Relaxed structures from a DFT study of these cases:
- an O vacancy near the interface of amorphous Al2O3 on amorphous InGa3Zn2O8
- an O vacancy with added N near the interface of amorphous Al2O3 on amorphous InGa3Zn2O8

They can include metastable forms and reference structures, such as a clean host or a free molecule. Learned potentials proposed many of the starting structures, and made any amorphous part.

A periodic cell (Al52Ga30In10NO157Zn20, net moment 1 μB), relaxed in HSE06:
270
Lattice="11 0 0 0 11 0 0 0 25.3497" pbc="T T T"
Ga 8.454 4.179 0.168
O 7.858 9.329 0.221
In 2.53 3.856 0.375
O 0.103 10.091 0.423
O 5.613 7.028 0.496
Zn 7.525 0.285 0.742
Zn 3.578 0.696 0.67
Ga 5.581 5.129 0.961
O 9.097 5.697 1.044
Ga 3.562 7.195 0.996
Ga 9.586 9.13 0.982
O 5.805 3.146 1.149
O 3.734 5.326 1.207
In 0.135 6.388 1.372
O 8.907 3.063 1.537
Zn 1.538 9.438 1.455
O 0.261 1.239 1.717
O 3 2.3 1.662
Zn 10.842 3.081 1.681
O 3.3 10.1 1.657
O 1.843 7.54 1.768
O 6.201 0.336 2.18
O 8.914 10.62 2.177
O 0.816 4.596 2.319
O 9.899 7.895 2.425
Ga 5.996 2.082 2.6
O 4.197 7.858 2.676
O 6.057 5.48 2.772
Zn 8.43 6.494 2.769
O 7.287 8.03 3.039
Ga 10.326 0.436 3.081
Zn 8.543 3.74 3.27
Ga 2.817 2.026 3.439
Ga 5.732 7.237 3.43
Ga 3.89 9.872 3.365
In 7.26 10.028 3.489
O 0.351 9.938 3.612
O 4.633 2.593 3.83
Zn 4.693 4.623 3.825
Zn 2.623 7.23 3.822
O 7.258 2.436 3.89
O 2.938 0.367 4.096
Ga 1.268 4.867 4.114
O 0.746 6.739 4.132
Ga 10.681 8.24 4.062
O 9.975 1.856 4.285
O 8.658 5.291 4.3
O 5.408 9.787 4.408
O 3.083 5.377 4.537
O 1.804 3.012 4.565
O 2.952 8.863 4.857
Zn 1.646 10.339 5.047
O 8.531 10.698 5.005
Ga 8.27 1.54 5.189
O 5.319 7.233 5.229
Ga 5.413 2.508 5.546
O 5.846 4.299 5.583
O 9.976 8.119 5.725
Zn 10.624 2.922 5.876
O 0.504 4.668 5.851
Ga 4.535 8.81 5.9
O 6.572 1.21 6.088
In 7.736 5.03 6.195
Zn 4.715 5.873 6.39
O 8.679 2.893 6.478
Zn 10.725 6.363 6.508
In 2.375 3.844 6.556
O 4.001 2.446 6.748
In 9.05 9.643 6.749
O 0.683 10.308 6.687
O 4.44 10.404 6.952
O 7.056 9.235 7.3
Ga 6.199 10.84 7.277
O 9.151 5.758 7.428
O 0.916 2.462 7.459
O 1.201 7.079 7.577
Zn 1.566 0.633 7.711
O 3.548 5.102 7.71
O 6.254 5.994 7.659
O 4.17 8.02 7.745
Ga 0.817 8.799 7.803
O 8.925 0.344 8.061
Ga 4.425 1.925 8.455
In 8.014 2.215 8.464
O 10.086 8.998 8.563
Ga 3.828 9.745 8.648
O 6.093 1.135 8.671
Zn 2.812 6.712 8.671
In 6.14 7.826 8.761
O 3.133 0.739 8.896
Ga 5.454 4.836 8.959
O 2.027 9.486 8.969
O 7.118 3.985 9.091
Ga 0.351 2.717 9.239
Zn 8.794 5.119 9.187
O 9.63 3.217 9.519
O 4.474 3.313 9.643
O 5.401 9.659 9.659
O 0.249 0.883 9.771
O 1.597 3.947 9.841
Ga 9.618 10.906 9.759
Ga 9.467 7.936 9.941
O 4.855 6.296 9.967
O 7.75 7.342 9.978
Zn 1.91 0.035 10.364
O 10.032 6.25 10.358
Zn 6.284 0.201 10.531
O 8.212 0.969 10.553
O 2.112 6.907 10.653
Ga 3.074 3.362 10.832
O 9.775 9.474 11.042
In 0.715 5.421 11.146
O 2.944 9.819 11.394
O 2.463 1.777 11.564
In 9.124 2.558 11.647
Zn 7.84 6.292 11.728
Ga 4.441 6.363 11.759
Ga 2.195 8.278 11.912
O 10.957 3.538 11.969
O 5.352 1.003 12.062
O 3.572 4.665 12.052
O 8.217 4.435 12.168
O 6.082 6.881 12.433
Zn 3.693 0.174 12.529
O 10.326 1.121 12.878
Ga 1.112 1.563 12.856
Ga 9.858 9.074 12.869
O 3.507 7.46 12.983
O 8.515 7.801 12.996
O 0.643 8.313 13.024
O 0.611 5.636 13.278
Ga 6.207 1.837 13.413
O 2.019 0.109 13.575
O 8.046 2.1 13.631
Ga 6.758 8.215 13.553
O 6.002 3.643 13.712
Al 0.038 4.046 13.67
Zn 4.136 4.146 13.781
Al 7.833 4.067 13.849
O 6.594 10.008 13.805
O 1.288 2.889 14.1
Al 0.73 7.033 14.284
O 9.734 10.015 14.445
Ga 9.475 0.942 14.602
O 9.564 4.026 14.628
O 7.521 5.584 14.815
Al 3.767 7.484 14.802
O 4.242 5.703 15.048
O 5.547 1.338 15.124
O 5.798 7.602 15.116
O 3.406 9.27 15.124
Al 2.067 10.481 15.189
O 2.127 6.764 15.271
O 10.373 7.268 15.349
Al 6.517 10.826 15.33
O 3.333 3.432 15.521
Al 5.912 5.785 15.649
Al 8.808 6.479 15.734
O 8.108 0.37 15.923
O 10.582 1.913 15.933
Al 1.484 2.53 15.866
Al 2.615 5.129 15.927
Al 10 8.985 15.936
O 0.718 9.668 16.049
O 2.325 0.983 16.076
O 8.319 8.201 16.099
Al 4.848 2.692 16.157
O 0.913 4.284 16.198
Al 9.882 3.569 16.426
O 5.873 4.12 16.501
O 5.797 9.792 16.538
Al 6.648 8.201 16.749
Al 4.134 9.332 16.758
O 9.053 5.179 16.949
O 8.176 2.866 16.973
O 4.162 7.638 17.097
O 6.769 6.363 17.195
Al 7.399 4.417 17.366
Al 8.086 1.203 17.488
O 2.974 10.206 17.626
O 4.423 1.937 17.652
O 2.737 5.317 17.679
Al 1.228 9.623 17.772
Al 2.79 1.034 17.922
O 1.655 2.551 17.864
O 10.3 9.096 18.117
Al 1.238 4.367 18.2
Al 2.976 6.986 18.211
O 1.507 7.949 18.188
O 6.66 0.601 18.342
O 10.383 3.457 18.276
O 9.485 0.813 18.501
O 0.161 5.727 18.525
O 6.98 8.528 18.471
O 1.001 0.206 18.594
Al 0.043 1.808 18.572
Al 7.349 6.83 18.947
Al 10.868 7.419 18.917
Al 9.545 5.063 19
O 7.616 4.765 19.097
Al 5.257 1.531 19.184
O 9.093 6.868 19.161
Al 9.606 10.245 19.349
Al 6.513 10.037 19.385
O 3.531 0.938 19.661
O 4.865 9.328 19.662
O 3.451 6.881 19.906
O 6.005 6.404 20.044
O 6.092 2.867 20.122
O 1.839 4.414 20.151
O 8.104 10.104 20.222
O 0.593 1.88 20.295
Al 1.129 0.127 20.467
Al 6.215 4.668 20.491
O 2.275 9.744 20.492
O 5.808 0.421 20.618
O 0.5 7.328 20.576
Al 5.055 7.831 20.69
Al 3.941 10.481 20.674
O 9.819 4.758 20.797
O 10.61 10.25 20.763
Al 3.043 5.516 20.914
Al 1.442 3.041 21.235
O 4.442 4.521 21.321
Al 1.958 8.179 21.376
Al 6.643 1.755 21.472
Al 0.266 5.731 21.477
O 6.458 8.525 21.564
O 3.756 8.278 21.919
Al 7.771 9.54 21.865
O 8.346 2.211 21.975
O 7.283 4.803 21.98
Al 8.855 3.954 22.062
O 2.801 2.427 22.228
O 2.012 6.284 22.184
O 1.187 0.303 22.259
O 0.59 4.021 22.381
O 4.027 10.937 22.489
Al 4.25 3.354 22.645
Al 10.854 10.092 22.604
O 9.262 9.085 22.712
O 7.184 0.003 22.845
O 5.746 2.436 22.829
O 1.007 8.674 22.876
O 10.52 6.326 22.99
Al 2.595 0.824 23.063
O 5.162 6.349 23.158
Al 6.717 5.744 23.386
Al 8.508 1.179 23.466
Al 4.293 7.786 23.503
Al 5.456 10.722 23.54
Al 9.447 7.571 23.605
O 10.101 0.514 23.828
O 9.331 4.023 23.83
Al 1.202 7.108 23.871
O 7.763 7.082 23.949
Al 0.099 4.245 24.014
O 5.433 9.056 24.146
O 4.145 3.481 24.391
O 2.912 7.567 24.592
O 2.096 0.717 24.71
Al 5.817 2.529 24.745
O 7.604 1.81 24.826
O 6.752 4.591 24.792
O 5.16 0.827 24.871
O 1.115 5.455 24.866
Al 6.702 8.135 25.018
O 0.577 2.889 25.076
N 10.555 7.802 25.084
Al 0.391 0.857 25.264

A periodic cell (Al52Ga30In10NO157Zn20, charge -1), relaxed in HSE06:
270
Lattice="11 0 0 0 11 0 0 0 25.3497" pbc="T T T"
Ga 8.333 3.848 0.222
O 7.802 9.375 0.247
O 0.368 9.938 0.284
In 2.544 3.887 0.393
Zn 7.577 0.307 0.706
Zn 3.61 0.678 0.67
O 5.593 7.173 0.671
Ga 5.561 5.237 0.946
Ga 9.574 8.989 0.874
Ga 3.418 7.301 0.999
O 3.701 5.436 1.138
In 10.89 6.197 1.125
O 5.82 3.177 1.19
O 8.849 5.361 1.245
O 1.553 7.698 1.255
O 8.972 2.759 1.601
O 2.997 2.314 1.669
Zn 10.922 2.894 1.674
O 0.394 1.022 1.77
O 3.306 10.153 1.779
Zn 1.472 9.624 1.894
O 9.016 10.497 2.123
O 6.31 0.363 2.196
O 0.662 4.539 2.35
O 9.845 7.757 2.417
Ga 6.063 2.1 2.619
O 5.979 5.506 2.791
Zn 8.323 6.438 2.816
O 3.944 7.816 2.761
Ga 10.319 0.36 3.106
O 7.224 7.997 3.104
Zn 8.642 3.742 3.19
Ga 5.606 7.276 3.332
Ga 2.816 2.019 3.444
In 7.306 9.996 3.446
Ga 3.869 9.909 3.483
O 0.395 9.825 3.603
O 4.657 2.542 3.853
O 7.291 2.476 3.944
Zn 4.754 4.571 3.893
O 0.969 6.75 4.038
Ga 10.716 8.078 3.993
Ga 1.234 4.851 4.073
O 2.885 0.383 4.18
O 10.032 1.762 4.315
O 8.695 5.231 4.333
Zn 2.825 7.15 4.305
O 5.439 9.776 4.409
O 1.75 2.977 4.546
O 3.104 5.207 4.679
O 2.976 8.936 5.029
O 8.574 10.657 4.974
Zn 1.597 10.338 5.113
Ga 8.317 1.519 5.191
O 5.139 7.221 5.162
Ga 5.479 2.464 5.556
O 5.899 4.267 5.629
O 10.046 8.038 5.683
Zn 10.719 2.884 5.835
O 0.519 4.681 5.835
Ga 4.627 8.855 5.969
O 6.65 1.185 6.127
In 7.817 4.952 6.214
Zn 4.811 5.855 6.42
O 8.765 2.848 6.502
In 2.443 3.874 6.496
Zn 10.752 6.328 6.585
O 4.043 2.446 6.736
In 9.105 9.577 6.715
O 0.597 10.301 6.714
O 4.547 10.44 7.002
O 7.089 9.178 7.258
O 0.974 2.469 7.45
Ga 6.317 10.83 7.362
O 9.182 5.727 7.479
O 1.302 7.06 7.533
O 3.623 5.087 7.742
O 6.308 6.008 7.671
Zn 1.531 0.608 7.753
O 4.225 8.042 7.786
Ga 0.849 8.761 7.795
O 8.858 0.261 8.096
Ga 4.445 1.918 8.442
In 8.047 2.213 8.479
O 10.112 8.887 8.514
O 6.125 1.159 8.704
Zn 2.872 6.697 8.708
Ga 3.873 9.772 8.671
In 6.176 7.822 8.787
O 3.156 0.73 8.888
Ga 5.446 4.829 8.947
O 2.051 9.508 8.924
O 7.123 3.981 9.068
Ga 0.374 2.731 9.21
Zn 8.784 5.121 9.241
O 9.657 3.214 9.542
O 0.257 0.871 9.715
O 4.486 3.293 9.653
O 5.469 9.684 9.663
Ga 9.601 10.93 9.794
O 1.597 3.943 9.868
Ga 9.499 7.911 9.938
O 4.859 6.289 9.976
O 7.779 7.32 9.988
Zn 1.928 0.031 10.357
O 10.06 6.235 10.387
Zn 6.303 0.238 10.563
O 8.226 1.007 10.576
O 2.113 6.894 10.664
Ga 3.082 3.338 10.833
O 9.786 9.474 11.016
In 0.722 5.389 11.211
O 2.974 9.791 11.355
O 2.453 1.736 11.52
In 9.166 2.592 11.684
Zn 7.839 6.306 11.748
Ga 4.433 6.358 11.772
Ga 2.2 8.27 11.918
O 5.335 1.011 12.076
O 10.978 3.547 12.084
O 8.191 4.443 12.145
O 3.573 4.649 12.05
O 6.076 6.899 12.424
Zn 3.688 0.145 12.53
O 10.307 1.056 12.828
Ga 1.085 1.521 12.803
Ga 9.857 9.095 12.865
O 3.505 7.462 12.996
O 8.504 7.832 12.984
O 0.631 8.32 13.011
O 0.667 5.644 13.312
Ga 6.207 1.843 13.421
O 1.991 0.051 13.527
O 8.048 2.094 13.621
Ga 6.745 8.229 13.552
O 6.01 3.65 13.703
Zn 4.137 4.127 13.78
Al 7.838 4.081 13.835
O 6.58 10.023 13.797
Al 0.157 4.057 13.851
O 1.382 2.788 14.04
Al 0.724 7.06 14.294
O 9.724 10.016 14.452
Ga 9.46 0.936 14.583
O 9.541 4.017 14.601
O 7.515 5.6 14.8
Al 3.768 7.5 14.837
O 4.224 5.702 15.025
O 5.539 1.348 15.128
O 5.795 7.606 15.107
O 3.419 9.301 15.107
Al 2.057 10.472 15.162
O 2.118 6.812 15.283
O 10.354 7.28 15.345
Al 6.5 10.83 15.331
O 3.334 3.43 15.516
Al 5.899 5.788 15.633
Al 8.791 6.493 15.739
Al 1.516 2.516 15.816
O 8.089 0.375 15.916
O 10.575 1.909 15.875
O 0.862 4.298 15.864
Al 2.562 5.131 15.858
O 2.339 0.962 16.049
Al 9.99 8.995 15.959
O 0.721 9.655 16.036
O 8.306 8.214 16.105
Al 4.837 2.695 16.17
Al 9.857 3.559 16.38
O 5.864 4.125 16.488
O 5.785 9.789 16.53
Al 6.64 8.209 16.757
Al 4.122 9.349 16.758
O 9.049 5.179 16.932
O 8.163 2.869 16.966
O 4.103 7.634 17.013
O 6.75 6.37 17.179
Al 7.384 4.421 17.366
Al 8.045 1.205 17.485
O 2.654 5.298 17.602
O 2.954 10.204 17.629
O 4.406 1.943 17.662
O 1.642 2.579 17.761
Al 1.212 9.631 17.769
Al 2.777 1.034 17.911
Al 2.931 6.97 18.142
O 10.279 9.129 18.092
O 10.425 3.482 18.18
O 1.484 7.965 18.226
O 6.63 0.6 18.34
Al 1.275 4.343 18.336
O 9.469 0.832 18.463
Al 0.027 1.815 18.517
O 6.927 8.522 18.486
O 0.993 0.225 18.569
O 0.212 5.745 18.566
Al 9.561 5.071 18.94
Al 7.339 6.824 18.946
Al 10.841 7.446 18.948
O 7.6 4.791 19.082
O 9.088 6.872 19.071
Al 5.241 1.539 19.208
Al 9.571 10.273 19.333
Al 6.465 10.029 19.446
O 4.774 9.359 19.599
O 3.492 0.94 19.657
O 3.546 6.791 19.764
O 6.067 2.9 20.121
O 1.959 4.258 20.062
O 6.042 6.433 20.094
O 0.572 1.911 20.227
O 8.084 10.122 20.208
Al 1.083 0.166 20.471
Al 6.228 4.689 20.525
O 5.803 0.455 20.622
O 9.886 4.695 20.649
Al 4.98 7.839 20.602
O 2.188 9.752 20.572
O 0.279 7.503 20.662
Al 3.863 10.47 20.662
Al 3.024 5.497 20.818
O 10.547 10.333 20.761
Al 1.381 3.043 21.239
O 4.448 4.582 21.362
Al 6.676 1.81 21.477
Al 0.121 5.839 21.521
Al 1.809 8.168 21.531
O 6.348 8.673 21.466
O 1.879 6.254 21.916
O 3.679 8.211 21.862
Al 7.726 9.589 21.867
O 8.346 2.35 21.971
O 7.263 4.871 22.021
O 2.767 2.465 22.233
Al 8.973 4.262 22.15
O 1.099 0.429 22.258
O 0.476 3.977 22.388
O 4 10.944 22.461
Al 4.222 3.381 22.643
Al 10.721 10.176 22.591
O 9.806 6.03 22.701
O 9.191 9.048 22.683
O 7.197 0.103 22.83
O 5.706 2.443 22.826
Al 2.572 0.839 23.024
O 0.936 8.862 23.015
Al 8.54 1.354 23.446
Al 6.629 5.764 23.426
O 5.057 6.385 23.356
Al 4.253 7.894 23.476
Al 5.462 10.807 23.498
Al 9.316 7.464 23.559
O 10.029 0.46 23.856
O 9.32 3.792 23.949
O 7.609 7.13 23.982
Al 0.089 3.928 24.069
O 5.444 9.133 24.081
O 4.114 3.468 24.401
O 2.938 7.988 24.637
O 2.193 0.617 24.682
O 7.592 1.916 24.846
Al 5.767 2.589 24.751
O 6.673 4.574 24.8
Al 1.089 8.381 24.788
O 5.19 0.855 24.887
O 1.005 5.094 24.99
N 10.331 7.675 25.034
Al 6.63 8.202 25.035
O 0.526 2.565 25.08
Al 0.484 0.741 25.251

A periodic cell (Al52Ga30In10O158Zn20), relaxed in r2SCAN:
270
Lattice="11 0 0 0 11 0 0 0 25.3497" pbc="T T T"
O 9.788 4.973 0.027
Ga 8.422 3.758 0.092
O 7.924 9.349 0.125
In 2.491 3.754 0.229
O 0.157 10.233 0.545
Zn 7.481 0.244 0.64
Zn 3.664 0.679 0.7
O 6.119 6.943 0.734
Ga 5.601 5.014 0.833
Ga 9.655 9.171 0.901
O 3.766 5.277 1.05
Ga 3.248 7.056 1.028
O 5.757 3.101 1.075
In 10.932 6.285 1.216
Zn 1.528 9.446 1.546
O 2.979 2.288 1.649
O 0.083 1.48 1.703
O 3.307 10.113 1.755
O 8.537 3.478 1.9
O 1.65 7.489 1.857
O 8.876 10.638 2.134
O 6.217 0.452 2.152
O 9.832 7.809 2.226
Zn 10.413 3.158 2.331
Ga 6.013 2.191 2.61
O 0.5 4.723 2.56
Ga 5.916 7.225 2.604
O 4.161 7.669 2.556
O 6.061 5.322 2.726
Ga 10.319 0.417 3
O 7.307 8.161 3.21
Ga 2.764 2.139 3.434
Zn 7.826 4.484 3.368
Ga 3.857 10.115 3.475
In 7.236 10.185 3.492
O 0.255 9.871 3.568
O 4.584 2.673 3.815
Zn 2.574 7.333 3.845
Zn 4.637 4.764 3.893
Ga 10.437 8.163 3.907
O 7.129 2.646 4.022
O 2.745 0.48 4.151
O 10.044 1.927 4.183
Ga 1.193 5.024 4.238
O 0.67 6.917 4.486
O 5.386 10.082 4.466
O 1.787 3.131 4.592
O 3.038 5.523 4.585
O 8.358 5.588 4.774
O 3.014 8.947 4.83
Zn 7.573 7.354 4.985
Zn 1.522 10.276 5.008
O 8.54 10.88 4.984
Ga 8.326 1.725 5.112
O 5.553 7.406 5.247
Ga 5.457 2.597 5.507
O 9.391 8.139 5.45
O 5.764 4.407 5.647
Zn 10.76 2.874 5.816
Ga 4.621 8.895 5.875
O 0.51 4.679 5.986
O 6.662 1.379 6.201
Zn 4.745 6.058 6.336
O 8.839 2.909 6.5
Zn 10.673 6.391 6.478
In 2.422 3.855 6.604
In 7.693 4.887 6.625
O 0.509 10.218 6.62
O 4.036 2.458 6.743
In 9.141 9.794 6.71
O 4.458 10.465 6.963
Ga 6.224 10.909 7.222
O 7.098 9.313 7.263
O 0.964 2.363 7.451
O 1.219 7.052 7.547
O 9.197 5.933 7.61
Zn 1.568 0.514 7.7
O 3.636 5.165 7.704
O 6.225 6.149 7.689
O 4.134 8.091 7.773
Ga 0.807 8.749 7.813
O 9.043 0.359 8.128
Ga 4.479 1.949 8.448
In 8.028 2.16 8.424
O 10.072 8.909 8.492
O 6.119 1.113 8.716
O 7.108 4.019 8.696
Zn 2.848 6.754 8.677
Ga 3.838 9.815 8.662
In 6.151 7.917 8.802
O 1.973 9.686 8.823
O 3.175 0.793 8.928
Ga 5.355 4.904 8.858
Ga 0.363 2.7 9.208
Zn 8.938 5.073 9.276
O 9.626 3.209 9.516
O 4.534 3.346 9.652
O 5.38 9.675 9.718
O 1.619 3.948 9.785
O 0.242 0.927 9.88
Ga 9.463 7.909 9.891
Ga 9.633 10.924 9.851
O 4.822 6.326 9.972
O 7.727 7.431 10.053
Zn 1.931 0.117 10.381
Zn 6.296 0.193 10.548
O 9.996 6.256 10.502
O 8.201 0.961 10.589
O 2.041 6.982 10.575
Ga 3.097 3.364 10.804
O 9.835 9.449 11.02
In 0.764 5.421 11.146
O 2.956 9.816 11.308
O 2.503 1.79 11.568
In 9.161 2.533 11.663
Zn 7.913 6.295 11.722
Ga 4.494 6.352 11.774
Ga 2.201 8.291 11.888
O 10.99 3.539 11.957
O 3.534 4.685 12.038
O 5.347 0.992 12.055
O 8.202 4.404 12.115
Zn 3.711 0.138 12.509
O 6.132 6.833 12.451
Ga 1.127 1.542 12.831
O 10.341 1.087 12.858
O 3.526 7.469 12.948
Ga 9.89 9.059 12.855
O 8.557 7.776 13.016
O 0.677 8.318 13.03
O 0.667 5.632 13.282
Ga 6.213 1.822 13.402
O 2.028 0.065 13.528
Ga 6.795 8.197 13.55
O 8.056 2.09 13.633
O 5.997 3.634 13.67
Al 0.082 4.044 13.667
Zn 4.118 4.107 13.751
Al 7.838 4.055 13.815
O 6.618 9.993 13.783
O 1.318 2.86 14.075
Al 0.758 7.034 14.289
O 9.75 9.995 14.435
Ga 9.491 0.913 14.595
O 9.583 4.022 14.59
O 7.533 5.564 14.789
Al 3.794 7.477 14.776
O 4.253 5.681 15.005
O 5.563 1.315 15.113
O 5.806 7.582 15.097
O 3.427 9.261 15.105
Al 2.074 10.458 15.16
O 2.157 6.773 15.275
Al 6.537 10.804 15.319
O 10.398 7.252 15.351
O 3.344 3.409 15.504
Al 5.92 5.757 15.621
Al 8.83 6.457 15.705
Al 1.507 2.508 15.845
O 8.133 0.333 15.919
O 10.6 1.893 15.895
Al 2.631 5.118 15.904
Al 10.006 8.971 15.942
O 2.34 0.956 16.05
O 0.731 9.653 16.039
Al 4.854 2.662 16.142
O 8.321 8.175 16.077
O 0.932 4.267 16.156
Al 9.896 3.542 16.393
O 5.88 4.09 16.471
O 5.814 9.771 16.526
Al 6.649 8.169 16.737
Al 4.148 9.32 16.746
O 8.19 2.836 16.934
O 9.065 5.153 16.925
O 4.193 7.623 17.087
O 6.774 6.326 17.18
Al 7.405 4.383 17.342
Al 8.105 1.18 17.482
O 4.425 1.908 17.635
O 2.989 10.187 17.623
O 2.769 5.294 17.66
O 1.668 2.533 17.849
Al 1.24 9.61 17.767
Al 2.792 1.011 17.916
O 10.31 9.082 18.113
O 10.398 3.432 18.242
Al 1.273 4.347 18.196
Al 3 6.971 18.197
O 1.529 7.936 18.18
O 6.673 0.58 18.32
O 9.501 0.795 18.503
O 0.191 5.714 18.464
O 7.001 8.497 18.454
O 1.021 0.195 18.598
Al 0.057 1.794 18.597
Al 9.578 5.04 18.931
Al 7.363 6.799 18.935
Al 10.891 7.395 18.908
O 7.631 4.706 19.077
O 9.111 6.832 19.134
Al 5.253 1.51 19.172
Al 6.523 10.009 19.348
Al 9.612 10.227 19.366
O 4.879 9.268 19.644
O 3.511 0.918 19.653
O 3.46 6.86 19.895
O 6.019 6.359 20.03
O 6.062 2.801 20.142
O 1.851 4.392 20.152
O 8.099 10.071 20.222
O 0.599 1.872 20.322
Al 1.167 0.108 20.478
Al 6.224 4.602 20.454
O 2.314 9.707 20.498
O 5.755 0.339 20.556
O 0.522 7.274 20.568
O 9.884 4.702 20.712
Al 5.092 7.802 20.678
Al 3.978 10.464 20.658
O 10.638 10.231 20.767
Al 3.061 5.493 20.902
Al 1.432 3.039 21.293
O 4.481 4.548 21.35
Al 1.988 8.145 21.363
Al 6.662 1.55 21.505
Al 0.296 5.668 21.477
O 6.495 8.448 21.602
O 8.363 2.066 21.712
Al 8.844 3.812 21.815
O 7.322 4.755 21.917
O 3.814 8.195 21.94
Al 7.781 9.538 21.892
O 2.837 2.378 22.193
O 2.07 6.291 22.18
O 1.233 0.262 22.269
O 0.663 4.082 22.438
O 4.057 10.886 22.512
Al 4.291 3.295 22.59
Al 10.873 10.082 22.63
O 9.289 9.064 22.728
O 7.101 0.007 22.768
O 5.799 2.394 22.807
O 1.027 8.625 22.875
O 10.556 6.261 22.996
Al 2.63 0.794 23.083
Al 8.861 1.619 23.429
Al 6.801 5.671 23.355
O 9.36 3.424 23.495
O 5.231 6.304 23.457
Al 4.328 7.759 23.541
Al 5.494 10.646 23.549
Al 9.513 7.526 23.6
O 10.189 0.541 23.828
Al 1.306 7.031 23.797
O 7.841 7.015 23.89
Al 10.949 4.314 24.102
O 5.472 8.987 24.217
O 4.176 3.403 24.338
O 2.925 7.613 24.625
Al 5.82 2.501 24.683
O 6.811 4.473 24.711
O 2.188 0.703 24.751
O 5.296 0.762 24.903
O 7.758 1.915 24.859
O 0.667 2.861 24.933
O 1.257 5.504 24.851
Al 6.835 8.081 24.95
O 10.463 7.801 25.044
Al 0.459 1.003 25.298
